Relaxed structures from a DFT study of the I2 stacking fault on (0001) in a random wurtzite Ga0.75Al0.25N alloy

They can include metastable forms and reference structures, such as a clean host or a free molecule. Learned potentials proposed many of the starting structures, and made any amorphous part.

The alloy (18 Al, 54 Ga and 72 N atoms), relaxed in r2SCAN:
144
Lattice="9.4899 -5.479 0 0 10.9579 0 0 1.8263 15.4322" pbc="T T T"
Ga 6.316 -1.822 0.333
Ga 9.483 -1.835 0.317
Ga 1.566 0.9 0.312
Ga 4.749 0.911 0.319
Ga 7.91 0.926 0.327
Ga 3.175 3.656 0.318
Al 6.335 3.658 0.313
Ga 1.585 6.4 0.32
Al 4.752 6.386 0.314
Ga 7.907 6.383 0.308
Al 0.004 9.138 0.312
Ga 3.158 9.14 0.318
N 6.334 3.637 2.212
N 4.747 6.398 2.207
N 0.049 9.148 2.214
N 6.32 -1.771 2.294
N 9.443 -1.811 2.263
N 1.571 0.874 2.264
N 4.746 0.869 2.265
N 7.913 0.872 2.275
N 3.156 3.64 2.262
N 1.585 6.392 2.264
N 7.91 6.4 2.252
N 3.17 9.186 2.281
Al 4.744 -0.907 2.895
Al 7.904 -0.912 2.898
Ga 0.001 1.833 2.904
Ga 3.164 1.806 2.893
Ga 6.326 1.811 2.899
Ga 9.488 1.833 2.891
Ga 1.567 4.558 2.899
Ga 4.751 4.566 2.877
Ga 7.922 4.559 2.867
Ga 3.171 7.32 2.878
Ga 6.322 7.323 2.879
Al 1.584 10.043 2.873
N 4.748 -0.865 4.796
N 7.953 -0.893 4.803
N 3.204 1.802 4.839
N 9.447 1.804 4.844
N 1.546 4.533 4.846
N 4.743 4.56 4.824
N 7.908 4.567 4.812
N 3.156 7.304 4.825
N 6.325 7.32 4.824
N 1.571 10.051 4.769
N 6.329 1.775 4.861
N 0.006 1.88 4.854
Ga 6.337 -1.798 5.448
Al 7.904 0.892 5.449
Ga 3.163 9.148 5.441
Al 9.478 -1.812 5.468
Ga 1.586 0.917 5.464
Al 4.748 0.912 5.455
Ga 3.156 3.64 5.473
Ga 6.332 3.636 5.458
Ga 1.57 6.377 5.465
Ga 4.748 6.394 5.464
Ga 7.914 6.401 5.459
Ga 0.003 9.127 5.453
N 6.36 -1.791 7.401
N 9.485 -1.781 7.377
N 1.613 0.939 7.415
N 4.696 0.942 7.357
N 7.902 0.858 7.353
N 3.124 3.63 7.429
N 6.333 3.651 7.401
N 1.585 6.332 7.415
N 4.754 6.395 7.406
N 7.922 6.401 7.402
N 0.007 9.121 7.396
N 3.158 9.132 7.388
Ga 4.742 -0.895 8.016
Al 7.919 -0.917 8.012
Al 3.161 1.834 8.024
Ga 6.325 1.806 8.004
Ga 9.483 1.798 8.015
Ga 0.011 1.853 8.046
Al 1.573 4.542 8.021
Ga 4.736 4.556 8.032
Ga 7.918 4.57 8.042
Ga 3.155 7.299 8.026
Ga 6.337 7.326 8.038
Ga 1.58 10.057 8.043
N 7.905 -0.967 9.92
N 3.117 1.854 9.93
N 1.581 4.503 9.928
N 9.488 -3.646 10.017
N 4.725 -0.901 9.965
N 6.33 1.821 9.954
N 9.487 1.806 9.966
N 4.76 4.568 9.977
N 7.959 4.597 9.993
N 3.159 7.304 9.972
N 6.373 7.338 9.991
N 1.537 10.075 9.994
Al 7.926 -2.737 10.606
Ga 3.145 0.024 10.615
Ga 6.334 -0.013 10.594
Al 1.57 2.728 10.601
Ga 4.734 2.728 10.599
Ga 7.913 2.748 10.601
Ga -0.001 5.443 10.586
Ga 3.151 5.463 10.594
Ga 6.344 5.493 10.608
Ga 1.573 8.227 10.606
Ga 4.75 8.221 10.603
Al 0.004 10.986 10.615
N 7.943 -2.712 12.513
N 9.485 -0.057 12.543
N 6.284 0.02 12.549
N 1.541 2.711 12.514
N 7.914 2.741 12.548
N 3.164 5.465 12.545
N 4.745 8.222 12.547
N 0.045 10.988 12.512
N 3.158 0.055 12.58
N 4.742 2.69 12.554
N 6.336 5.482 12.553
N 1.584 8.22 12.553
Ga 6.337 -1.82 13.182
Al 1.579 0.923 13.173
Al 4.738 0.909 13.179
Ga 7.905 0.902 13.172
Al 0.006 3.636 13.161
Ga 3.146 3.625 13.169
Ga 6.319 3.646 13.188
Ga 1.571 6.381 13.176
Ga 4.747 6.392 13.197
Ga 7.93 6.402 13.183
Ga 0.004 9.155 13.184
Ga 3.167 9.152 13.192
N 6.296 -1.844 15.135
N 9.484 -1.832 15.056
N 4.743 0.915 15.07
N 7.902 0.919 15.114
N 3.156 3.647 15.116
N 6.323 3.698 15.137
N 7.915 6.348 15.144
N 1.58 6.393 15.119
N 3.206 9.114 15.143
N 0.004 9.179 15.135
N 1.542 11.847 15.074
N 4.79 6.413 15.154

The alloy (18 Al, 54 Ga and 72 N atoms), relaxed in r2SCAN:
144
Lattice="9.4899 -5.479 0 0 10.9579 0 1.5816 -0.9132 15.432" pbc="T T T"
Ga 3.157 -1.819 0.317
Ga 6.317 -1.821 0.333
Ga 9.483 -1.834 0.318
Ga 1.566 0.9 0.312
Ga 4.751 0.911 0.319
Ga 7.911 0.926 0.327
Ga 3.177 3.655 0.319
Al 6.336 3.656 0.313
Al 9.494 3.657 0.311
Ga 1.585 6.399 0.32
Al 4.752 6.385 0.313
Ga 7.906 6.383 0.309
N 6.333 3.636 2.212
N 9.538 3.669 2.213
N 4.747 6.398 2.207
N 7.908 -4.558 2.254
N 3.17 -1.772 2.28
N 6.321 -1.771 2.294
N 9.443 -1.811 2.265
N 1.571 0.874 2.265
N 4.747 0.869 2.265
N 7.914 0.872 2.275
N 3.156 3.64 2.262
N 1.584 6.391 2.264
Ga 6.32 -3.635 2.88
Ga 9.491 -3.647 2.904
Al 4.744 -0.907 2.894
Al 7.904 -0.911 2.9
Ga 3.164 1.805 2.893
Ga 6.327 1.811 2.899
Ga 9.488 1.834 2.891
Ga 1.568 4.558 2.9
Ga 4.751 4.566 2.877
Ga 7.922 4.558 2.867
Ga 3.17 7.321 2.877
Al 1.584 10.042 2.872
N 6.321 -3.638 4.825
N 4.748 -0.867 4.795
N 7.953 -0.891 4.805
N 3.206 1.799 4.839
N 9.449 1.807 4.843
N 1.547 4.534 4.847
N 4.742 4.558 4.826
N 7.907 4.566 4.812
N 3.154 7.307 4.823
N 1.572 10.049 4.768
N 9.496 -3.602 4.855
N 6.331 1.775 4.861
Ga 3.164 -1.809 5.444
Ga 6.335 -1.796 5.449
Al 7.907 0.897 5.448
Ga 7.91 -4.558 5.456
Al 9.478 -1.813 5.465
Ga 1.587 0.913 5.464
Al 4.751 0.91 5.453
Ga 3.155 3.635 5.474
Ga 6.331 3.636 5.459
Ga 9.494 3.651 5.456
Ga 1.57 6.38 5.464
Ga 4.741 6.394 5.463
N 7.909 -4.556 7.398
N 3.16 -1.824 7.392
N 6.359 -1.788 7.405
N 9.485 -1.784 7.373
N 1.615 0.932 7.415
N 4.707 0.939 7.353
N 7.912 0.869 7.352
N 3.121 3.619 7.433
N 6.33 3.653 7.403
N 9.499 3.651 7.4
N 1.585 6.336 7.413
N 4.739 6.393 7.404
Ga 6.321 -3.634 8.029
Ga 9.496 -3.634 8.027
Ga 4.742 -0.893 8.029
Al 7.924 -0.909 8
Al 3.17 1.818 8.022
Ga 6.33 1.807 8.005
Ga 9.491 1.809 8.024
Al 1.572 4.543 8.009
Ga 4.729 4.554 8.03
Ga 7.915 4.573 8.043
Ga 3.148 7.304 8.04
Ga 1.584 -0.903 8.062
N 7.915 -0.913 9.9
N 3.17 1.763 9.929
N 1.583 4.543 9.91
N 9.485 -3.701 9.983
N 6.305 -3.64 9.976
N 1.577 -0.909 10.027
N 4.696 -0.882 9.985
N 6.346 1.822 9.957
N 9.539 1.854 9.98
N 4.745 4.561 9.974
N 7.956 4.596 9.994
N 3.117 7.335 9.993
Al 9.505 -5.481 10.62
Ga 4.722 -2.721 10.625
Ga 7.908 -2.736 10.598
Al 3.143 -0.006 10.614
Ga 6.33 -0.012 10.596
Ga 9.5 0 10.58
Ga 1.592 2.715 10.587
Ga 4.743 2.719 10.592
Ga 7.927 2.748 10.602
Ga 3.15 5.482 10.595
Ga 6.333 5.481 10.606
Al 1.582 8.242 10.614
N 9.523 -5.452 12.524
N 3.118 -0.025 12.524
N 9.498 -0.001 12.531
N 1.582 2.688 12.544
N 4.75 2.724 12.543
N 7.919 2.741 12.549
N 3.164 5.479 12.545
N 6.327 5.483 12.55
N 1.624 8.247 12.511
N 4.736 -2.686 12.589
N 7.861 -2.711 12.552
N 6.328 -0.049 12.551
Ga 7.916 -4.555 13.182
Al 3.157 -1.815 13.176
Al 6.316 -1.828 13.183
Ga 9.487 -1.835 13.17
Al 1.586 0.901 13.166
Ga 4.731 0.885 13.168
Ga 7.905 0.905 13.184
Ga 3.158 3.642 13.176
Ga 6.331 3.652 13.196
Ga 9.511 3.661 13.185
Ga 1.585 6.413 13.178
Ga 4.746 6.411 13.191
N 6.324 -1.824 15.072
N 9.484 -1.82 15.113
N 1.575 0.909 15.06
N 4.739 0.906 15.115
N 7.908 0.958 15.134
N 9.496 3.608 15.146
N 3.165 3.653 15.119
N 1.586 6.438 15.131
N 4.787 6.372 15.142
N 7.877 6.376 15.136
N 3.122 9.107 15.075
N 6.373 3.672 15.153

The alloy (18 Al, 54 Ga and 72 N atoms), relaxed in r2SCAN:
144
Lattice="9.4899 -5.479 0 0 10.9579 0 -1.5816 -0.9132 15.4321" pbc="T T T"
Ga 7.905 -4.576 0.308
Ga 3.156 -1.819 0.318
Ga 6.314 -1.822 0.333
Ga 1.566 0.9 0.313
Ga 4.75 0.912 0.319
Ga 7.911 0.927 0.327
Ga -0.006 3.646 0.318
Ga 3.177 3.657 0.318
Al 6.336 3.656 0.312
Ga 1.585 6.398 0.32
Al 4.751 6.385 0.313
Al 0.003 9.135 0.311
N 6.333 3.636 2.211
N 4.746 6.398 2.206
N 0.048 9.147 2.213
N 7.908 -4.559 2.252
N 3.17 -1.772 2.281
N 6.32 -1.772 2.295
N 1.571 0.874 2.266
N 4.747 0.869 2.265
N 7.914 0.872 2.275
N 3.156 3.641 2.262
N -0.046 3.668 2.265
N 1.584 6.392 2.264
Ga 6.321 -3.636 2.879
Al 1.583 -0.916 2.872
Al 4.744 -0.907 2.895
Al 7.904 -0.912 2.899
Ga 0 1.832 2.903
Ga 3.165 1.806 2.893
Ga 6.327 1.811 2.898
Ga 1.568 4.558 2.901
Ga 4.752 4.566 2.877
Ga 7.921 4.558 2.866
Ga -0.002 7.313 2.892
Ga 3.17 7.32 2.878
N 6.323 -3.641 4.824
N 1.57 -0.909 4.769
N 4.75 -0.867 4.797
N 7.953 -0.893 4.804
N 3.208 1.802 4.84
N 1.547 4.535 4.848
N 4.743 4.56 4.823
N 7.906 4.566 4.811
N -0.044 7.286 4.844
N 3.154 7.306 4.824
N 6.332 1.776 4.859
N 0.005 1.877 4.855
Ga 3.163 -1.808 5.442
Ga 6.338 -1.802 5.448
Al 7.905 0.894 5.448
Ga 7.911 -4.561 5.461
Ga 1.588 0.916 5.459
Al 4.754 0.911 5.453
Ga 3.158 3.641 5.474
Ga 6.331 3.636 5.46
Al -0.011 3.666 5.465
Ga 1.567 6.383 5.465
Ga 4.743 6.393 5.463
Ga -0.001 9.13 5.457
N 7.915 -4.564 7.404
N 3.158 -1.82 7.39
N 6.366 -1.802 7.403
N 1.622 0.938 7.408
N 4.713 0.939 7.355
N 7.905 0.86 7.351
N 3.127 3.633 7.433
N -0.001 3.692 7.373
N 6.329 3.652 7.403
N 1.576 6.344 7.414
N 4.74 6.395 7.402
N 0 9.13 7.402
Ga 6.326 -3.645 8.04
Ga 1.578 -0.898 8.046
Ga 4.751 -0.898 8.014
Al 7.925 -0.918 8.001
Ga 0.013 1.842 8.028
Al 3.176 1.83 8.009
Ga 6.334 1.809 8.014
Al 1.572 4.55 8.007
Ga 4.736 4.562 8.042
Ga -0.014 7.288 8.027
Ga 3.146 7.305 8.03
Ga 7.907 4.568 8.063
N 7.914 -0.933 9.903
N 3.185 1.825 9.91
N 1.58 4.559 9.907
N 6.317 -3.702 9.993
N 1.528 -0.881 9.996
N 4.747 -0.911 9.961
N 0.002 1.772 9.984
N 6.381 1.849 9.973
N 4.791 4.593 9.994
N 7.902 4.569 10.029
N -0.048 7.331 9.982
N 3.138 7.317 9.977
Ga 7.908 -2.756 10.598
Ga 4.738 -2.743 10.611
Al -0.025 -0.008 10.626
Ga 3.157 0.004 10.602
Ga 6.346 0.002 10.587
Ga 1.592 2.729 10.581
Ga 4.764 2.741 10.592
Al 7.91 2.76 10.611
Ga -0.001 5.477 10.581
Ga 3.161 5.474 10.593
Al 6.339 5.474 10.623
Ga 1.555 8.235 10.626
N -0.047 -0.025 12.533
N 6.34 -0.001 12.537
N 1.593 2.729 12.534
N 4.758 2.738 12.54
N 7.955 2.766 12.508
N 0.007 5.476 12.533
N 3.162 5.48 12.539
N 6.359 5.504 12.526
N 7.905 -2.787 12.552
N 4.696 -2.714 12.562
N 3.162 -0.042 12.556
N 1.572 8.272 12.589
Al 7.91 -4.577 13.169
Al 3.151 -1.825 13.184
Ga 6.321 -1.834 13.177
Ga 1.565 0.891 13.169
Ga 4.744 0.905 13.184
Ga 7.919 0.932 13.176
Ga -0.002 3.642 13.172
Ga 3.172 3.651 13.193
Ga 6.349 3.658 13.182
Ga 1.585 6.41 13.189
Ga 4.75 6.399 13.182
Al -0.006 9.142 13.179
N 7.899 -4.57 15.063
N 3.158 -1.823 15.073
N 6.319 -1.82 15.118
N 1.574 0.909 15.116
N 4.744 0.958 15.134
N 7.914 0.958 15.13
N 6.333 3.606 15.143
N 0.001 3.653 15.116
N 1.623 6.372 15.14
N 4.711 6.374 15.136
N -0.042 9.106 15.077
N 3.21 3.672 15.151

The alloy (18 Al, 54 Ga and 72 N atoms), relaxed in r2SCAN:
144
Lattice="9.4899 -5.479 0 0 10.9579 0 1.5816 0.9132 15.4319" pbc="T T T"
Ga 6.311 -1.823 0.328
Ga 9.481 -1.835 0.313
Ga 1.565 0.901 0.31
Ga 4.752 0.915 0.315
Ga 7.909 0.925 0.327
Ga 3.18 3.661 0.317
Al 6.338 3.657 0.316
Al 9.491 3.654 0.314
Ga 1.586 6.398 0.317
Al 4.751 6.385 0.321
Ga 7.902 6.378 0.302
Ga 3.156 9.139 0.317
N 6.334 3.636 2.212
N 9.537 3.668 2.213
N 4.747 6.398 2.21
N 7.909 6.399 2.248
N 6.32 -1.771 2.291
N 9.444 -1.811 2.262
N 1.571 0.875 2.263
N 4.748 0.869 2.261
N 7.913 0.872 2.275
N 3.157 3.643 2.261
N 1.584 6.392 2.262
N 3.171 9.186 2.28
Ga 9.49 -3.646 2.899
Al 4.745 -0.906 2.892
Al 7.904 -0.912 2.896
Ga 3.165 1.807 2.888
Ga 6.327 1.81 2.899
Ga 9.488 1.832 2.89
Ga 1.567 4.559 2.898
Ga 4.752 4.566 2.879
Ga 7.921 4.559 2.866
Ga 3.17 7.321 2.877
Ga 6.322 7.323 2.877
Al 1.584 10.043 2.869
N 4.75 -0.867 4.794
N 7.953 -0.892 4.802
N 3.205 1.801 4.835
N 9.446 1.806 4.842
N 1.546 4.535 4.847
N 4.742 4.558 4.827
N 7.906 4.566 4.81
N 3.156 7.306 4.824
N 6.325 7.318 4.822
N 1.572 10.049 4.765
N 9.496 -3.601 4.85
N 6.329 1.775 4.86
Ga 6.339 -1.8 5.447
Al 7.904 0.896 5.447
Ga 3.163 9.149 5.44
Al 9.478 -1.813 5.464
Ga 1.586 0.914 5.457
Al 4.749 0.91 5.452
Ga 3.154 3.637 5.473
Ga 6.331 3.635 5.459
Ga 9.493 3.651 5.452
Ga 1.569 6.383 5.463
Ga 4.746 6.394 5.462
Ga 7.914 6.399 5.456
N 6.368 -1.797 7.401
N 9.487 -1.785 7.373
N 1.615 0.933 7.406
N 4.699 0.937 7.353
N 7.903 0.867 7.351
N 3.119 3.625 7.432
N 6.329 3.651 7.403
N 9.496 3.651 7.395
N 1.582 6.345 7.413
N 4.751 6.393 7.403
N 7.921 6.396 7.397
N 3.16 9.135 7.388
Ga 9.504 -3.634 8.035
Ga 4.75 -0.9 8.015
Al 7.926 -0.91 8.003
Al 3.162 1.823 8.021
Ga 6.319 1.806 8.009
Ga 9.479 1.811 8.023
Al 1.569 4.552 8.01
Ga 4.728 4.555 8.033
Ga 7.913 4.569 8.049
Ga 3.157 7.303 8.03
Ga 6.338 7.317 8.038
Ga 1.582 10.056 8.051
N 7.922 -0.912 9.903
N 3.121 1.791 9.925
N 1.572 4.566 9.905
N 9.498 -3.698 9.995
N 4.745 -0.919 9.958
N 6.314 1.823 9.958
N 9.479 1.878 9.975
N 4.74 4.561 9.975
N 7.945 4.588 10.002
N 3.167 7.315 9.974
N 6.38 7.283 9.988
N 1.542 10.069 10.006
Ga 6.343 -1.823 10.592
Ga 9.493 -1.839 10.587
Al 1.581 0.91 10.599
Ga 4.726 0.91 10.606
Ga 7.905 0.91 10.594
Ga 3.144 3.635 10.581
Ga 6.338 3.658 10.599
Al 9.488 3.665 10.591
Ga 1.571 6.393 10.584
Ga 4.758 6.397 10.605
Al 7.93 6.386 10.595
Ga 3.151 9.146 10.612
N 9.531 -1.852 12.543
N 6.338 -1.776 12.545
N 1.632 0.936 12.514
N 7.863 0.887 12.549
N 3.121 3.624 12.537
N 9.489 3.65 12.486
N 6.316 3.651 12.546
N 1.575 6.396 12.533
N 7.923 6.396 12.494
N 4.737 0.866 12.569
N 4.749 6.4 12.551
N 3.167 9.182 12.564
Ga 7.912 -2.735 13.171
Al 3.158 0.011 13.176
Al 6.313 0.003 13.17
Ga 9.479 -0.01 13.169
Al 1.584 2.723 13.158
Ga 4.73 2.724 13.17
Ga 7.911 2.736 13.173
Ga 3.158 5.468 13.166
Ga 6.344 5.486 13.186
Ga 9.513 5.48 13.162
Ga 1.582 8.231 13.174
Ga 4.754 8.239 13.185
N 6.319 0.005 15.063
N 9.479 0.006 15.112
N 1.57 2.732 15.054
N 4.738 2.739 15.118
N 7.911 2.788 15.127
N 9.496 5.428 15.131
N 3.164 5.478 15.113
N 6.38 5.503 15.149
N 4.79 8.199 15.14
N 7.87 8.199 15.129
N 1.584 8.262 15.129
N 3.118 10.932 15.076

The alloy (18 Al, 54 Ga and 72 N atoms), relaxed in r2SCAN:
144
Lattice="9.4899 -5.479 0 0 10.9579 0 -1.5816 0.9132 15.4323" pbc="T T T"
Ga 3.158 -1.822 0.312
Ga 6.31 -1.818 0.33
Ga 1.566 0.896 0.304
Ga 4.75 0.915 0.316
Ga 7.911 0.929 0.324
Ga -0.01 3.645 0.314
Ga 3.177 3.655 0.316
Al 6.337 3.658 0.322
Ga 1.588 6.396 0.319
Al 4.75 6.384 0.319
Ga 7.903 6.382 0.309
Al 0.008 9.134 0.314
N 6.332 3.637 2.217
N 4.745 6.397 2.209
N 0.05 9.147 2.213
N 7.908 -4.558 2.253
N 3.17 -1.773 2.276
N 6.319 -1.769 2.292
N 1.57 0.873 2.258
N 4.746 0.869 2.262
N 7.913 0.874 2.273
N 3.155 3.64 2.26
N -0.048 3.669 2.261
N 1.585 6.391 2.263
Ga 6.321 -3.634 2.877
Al 1.585 -0.915 2.869
Al 4.743 -0.906 2.893
Al 7.903 -0.911 2.896
Ga 0.001 1.833 2.899
Ga 3.163 1.805 2.888
Ga 6.326 1.81 2.899
Ga 1.567 4.558 2.898
Ga 4.749 4.565 2.88
Ga 7.922 4.558 2.865
Ga -0.002 7.311 2.89
Ga 3.169 7.321 2.878
N 6.325 -3.639 4.821
N 4.749 -0.867 4.795
N 7.953 -0.891 4.802
N 3.205 1.801 4.835
N 0.006 1.878 4.849
N 1.546 4.535 4.847
N 4.741 4.558 4.827
N 7.907 4.566 4.809
N -0.043 7.285 4.842
N 3.156 7.306 4.824
N 1.573 10.049 4.764
N 6.329 1.775 4.861
Ga 3.164 -1.809 5.441
Ga 6.339 -1.8 5.447
Al 7.905 0.896 5.448
Ga 7.914 -4.56 5.454
Ga 1.586 0.914 5.458
Al 4.748 0.91 5.453
Ga 3.154 3.637 5.473
Ga 6.332 3.636 5.459
Al -0.012 3.666 5.464
Ga 1.569 6.382 5.464
Ga 4.747 6.394 5.462
Ga 0.003 9.13 5.451
N 7.922 -4.563 7.395
N 3.162 -1.825 7.388
N 6.367 -1.799 7.401
N 1.614 0.932 7.406
N 4.697 0.937 7.354
N 7.905 0.869 7.352
N 3.118 3.625 7.432
N -0.004 3.694 7.373
N 6.331 3.652 7.403
N 1.582 6.345 7.414
N 4.752 6.393 7.403
N 0.006 9.13 7.394
Ga 6.34 -3.644 8.038
Ga 1.583 -0.904 8.048
Ga 4.752 -0.901 8.017
Al 7.924 -0.908 8.001
Ga 0.013 1.844 8.035
Al 3.158 1.823 8.021
Ga 6.32 1.807 8.006
Al 1.567 4.552 8.011
Ga 4.729 4.556 8.031
Ga -0.008 7.293 8.025
Ga 3.159 7.302 8.031
Ga 7.915 4.57 8.052
N 7.916 -0.907 9.899
N 3.112 1.793 9.926
N 1.567 4.565 9.909
N 6.384 -3.682 9.988
N 4.751 -0.919 9.962
N 0.006 1.781 9.994
N 6.315 1.824 9.955
N 4.742 4.56 9.972
N 7.95 4.591 10.007
N 3.171 7.312 9.975
N -0.004 7.363 9.978
N 1.545 10.064 9.999
Al 7.933 -4.572 10.612
Ga 3.154 -1.814 10.609
Ga 6.346 -1.831 10.593
Al 1.574 0.902 10.595
Ga 4.722 0.917 10.596
Ga 7.91 0.916 10.585
Ga -0.007 3.641 10.583
Ga 3.144 3.639 10.577
Ga 6.34 3.658 10.596
Ga 1.575 6.391 10.588
Ga 4.761 6.393 10.607
Al 0.003 9.149 10.602
N 7.958 -4.546 12.524
N 6.37 -1.85 12.549
N 1.579 0.863 12.51
N 7.901 0.918 12.533
N -0.042 3.627 12.538
N 3.145 3.65 12.529
N 6.324 3.653 12.541
N 1.58 6.394 12.539
N 0.005 9.178 12.505
N 3.171 -1.778 12.558
N 4.695 0.895 12.551
N 4.758 6.397 12.553
Al 7.911 -2.756 13.161
Ga 4.749 -2.724 13.185
Al 0.006 0.003 13.154
Al 3.144 0.008 13.166
Ga 6.313 -0.003 13.167
Ga 1.565 2.713 13.157
Ga 4.737 2.739 13.179
Ga 7.923 2.754 13.173
Ga -0.007 5.466 13.169
Ga 3.169 5.48 13.189
Ga 6.356 5.486 13.187
Ga 1.583 8.235 13.174
N 7.898 -2.746 15.057
N 3.154 0.008 15.059
N 6.316 0.01 15.111
N 1.575 2.733 15.107
N 4.744 2.79 15.132
N 7.919 2.783 15.129
N 0.001 5.477 15.115
N 1.625 8.195 15.131
N 4.708 8.203 15.14
N -0.039 10.927 15.059
N 6.336 5.431 15.151
N 3.213 5.499 15.151

The alloy (18 Al, 54 Ga and 72 N atoms), relaxed in r2SCAN:
144
Lattice="9.4899 -5.479 0 0 10.9579 0 0 -1.8263 15.4323" pbc="T T T"
Ga 7.907 -4.576 0.303
Ga 3.158 -1.821 0.315
Ga 6.313 -1.82 0.331
Ga 9.481 -1.833 0.309
Ga 1.563 0.9 0.305
Ga 4.747 0.917 0.316
Ga 7.907 0.925 0.324
Ga 3.177 3.66 0.317
Al 6.336 3.658 0.321
Ga 1.588 6.395 0.316
Al 4.754 6.387 0.32
Al 0.003 9.132 0.32
N 7.91 -4.558 2.248
N 6.332 3.636 2.216
N 4.748 6.397 2.21
N 0.048 9.145 2.218
N 3.171 -1.774 2.279
N 6.32 -1.771 2.292
N 9.443 -1.811 2.258
N 1.57 0.874 2.259
N 4.746 0.869 2.262
N 7.912 0.871 2.273
N 3.155 3.642 2.261
N 1.585 6.39 2.261
Ga 6.323 -3.635 2.877
Al 1.584 -0.916 2.869
Al 4.744 -0.907 2.892
Al 7.904 -0.912 2.896
Ga 0.001 1.833 2.899
Ga 3.163 1.806 2.889
Ga 6.326 1.809 2.899
Ga 9.488 1.83 2.889
Ga 1.566 4.557 2.898
Ga 4.75 4.565 2.88
Ga 7.921 4.559 2.865
Ga 3.17 7.32 2.877
N 6.326 -3.639 4.822
N 1.572 -0.909 4.764
N 4.749 -0.867 4.794
N 7.953 -0.892 4.802
N 3.205 1.801 4.836
N 9.447 1.806 4.841
N 1.546 4.535 4.847
N 4.742 4.558 4.827
N 7.907 4.566 4.809
N 3.156 7.305 4.823
N 6.329 1.775 4.861
N 0.006 1.879 4.85
Ga 3.164 -1.809 5.439
Ga 6.338 -1.8 5.446
Al 7.905 0.896 5.448
Ga 7.914 -4.56 5.455
Al 9.478 -1.812 5.465
Ga 1.586 0.914 5.458
Al 4.748 0.91 5.453
Ga 3.154 3.638 5.473
Ga 6.332 3.636 5.459
Ga 1.569 6.382 5.463
Ga 4.747 6.393 5.461
Ga 0.003 9.129 5.451
N 7.922 -4.564 7.396
N 3.16 -1.826 7.386
N 6.365 -1.798 7.402
N 9.486 -1.782 7.375
N 1.614 0.932 7.407
N 4.698 0.938 7.355
N 7.905 0.869 7.352
N 3.119 3.627 7.433
N 6.331 3.653 7.403
N 1.582 6.345 7.412
N 4.753 6.393 7.402
N 0.008 9.129 7.393
Ga 6.34 -3.643 8.037
Ga 4.747 -0.901 8.018
Al 7.921 -0.909 8.002
Ga 0.011 1.847 8.031
Al 3.159 1.825 8.02
Ga 6.321 1.808 8.005
Ga 9.482 1.813 8.026
Al 1.569 4.555 8.012
Ga 4.732 4.557 8.034
Ga 3.158 7.301 8.028
Ga 1.584 -0.905 8.05
Ga 7.918 4.567 8.052
N 7.909 -0.91 9.901
N 3.112 1.797 9.924
N 1.572 4.571 9.911
N 6.384 -3.68 9.987
N 1.547 -0.894 10.004
N 4.737 -0.918 9.964
N 0.003 1.788 9.989
N 6.318 1.826 9.953
N 9.486 1.882 9.979
N 4.749 4.563 9.977
N 7.956 4.585 10.006
N 3.17 7.307 9.969
Al 7.933 -4.576 10.599
Ga 3.149 -1.825 10.619
Ga 6.333 -1.829 10.593
Ga 9.485 -1.831 10.577
Al 1.571 0.908 10.583
Ga 4.723 0.92 10.59
Ga 7.909 0.913 10.585
Ga 3.15 3.641 10.579
Ga 6.347 3.657 10.602
Ga 1.575 6.395 10.596
Ga 4.762 6.398 10.609
Al 0.008 9.144 10.613
N 7.954 -4.594 12.502
N 6.282 -1.847 12.549
N 9.482 -1.816 12.527
N 1.544 0.887 12.488
N 4.727 0.915 12.538
N 7.904 0.909 12.531
N 3.161 3.656 12.532
N 6.34 3.654 12.55
N 0.048 9.148 12.524
N 3.158 -1.877 12.579
N 1.584 6.435 12.552
N 4.756 6.439 12.559
Al 0.007 -0.011 13.143
Ga 7.898 -2.752 13.158
Al 4.734 -2.735 13.175
Ga 3.14 -0.014 13.164
Ga 6.317 -0.003 13.179
Ga 1.574 2.723 13.156
Ga 4.75 2.745 13.19
Ga 7.936 2.741 13.184
Ga 0.005 5.488 13.182
Ga 3.17 5.493 13.18
Ga 6.34 5.494 13.177
Al 1.577 8.222 13.175
N 9.481 -5.482 15.043
N 4.739 -2.733 15.067
N 7.898 -2.733 15.104
N 3.153 0.001 15.112
N 6.323 0.05 15.132
N 1.582 2.737 15.104
N 7.917 2.69 15.149
N 0.005 5.521 15.135
N 3.209 5.456 15.136
N 6.294 5.465 15.134
N 1.537 8.188 15.076
N 4.794 2.763 15.152
